NaLaSbI (P4/mmm)

NaLaSbI was derived from NaLaAsI (P4/mmm; itself a randomly generated crystal) by replacing As by Sb.

Structure relaxed by PBE in the program VASP. Also run on that structure: the hybrid HSE06 (VASP). Relaxed separately: the machine-learned potential PET-OMat-S.

Computing times, on virtual CPUs of a shared server
Method | k-points | One run
PBE (VASP) | 7×7×4 | 46 s on 1 CPU
HSE06 (VASP) | 4×4×3 | 7.2 min on 1 CPU
PET-OMat-S | n/a | under 1 s on 1 CPU
One run is the wall time to compute the 4-atom cell from scratch, at fixed geometry with those k-points, plus any analysis of its bands, orbitals and charges, which differs between methods.

Spin-orbit coupling is left out of the properties listed below, though the crystal holds I. The formation energy's elemental references include the I2 molecule.

data_NaLaSbI
_symmetry_space_group_name_H-M 'P4/mmm'
_symmetry_Int_Tables_number 123
_cell_length_a 4.585
_cell_length_b 4.585
_cell_length_c 6.674
_cell_angle_alpha 90
_cell_angle_beta 90
_cell_angle_gamma 90
loop_
_atom_site_label
_atom_site_fract_x
_atom_site_fract_y
_atom_site_fract_z
Na1 0.5 0.5 0.5
Sb1 0.5 0.5 0
I1 0 0 0.5
La1 0 0 0

Na has 4 I at 3.24 and 2 Sb at 3.34 Å; La has 2 I at 3.34 and 4 Sb at 3.24 Å.

At 0 K, PBE finds no imaginary vibration at the zone centre.

Property | PBE | HSE06 | PET-OMat-S
Band gap (eV) | 0.06 | 0.34 | n/a
Formation energy (eV/atom) | −1.177 | n/a | −1.162
Volume per atom (Å³) | 35.07 | n/a | 35.21
Bulk modulus (GPa) | 33 | n/a | 35
Shear modulus (GPa) | 18 | n/a | 18
Debye temperature from elasticity (K) | 197 | n/a | 193

The PBE gap is so narrow that the bands may be crossed or inverted. The hybrid PBE0@PBE in the program GPAW has no result, as it didn't converge within the allowed steps. G0W0@PBE in the program VASP has no result, as it needs a gap in the underlying bands, and they have none.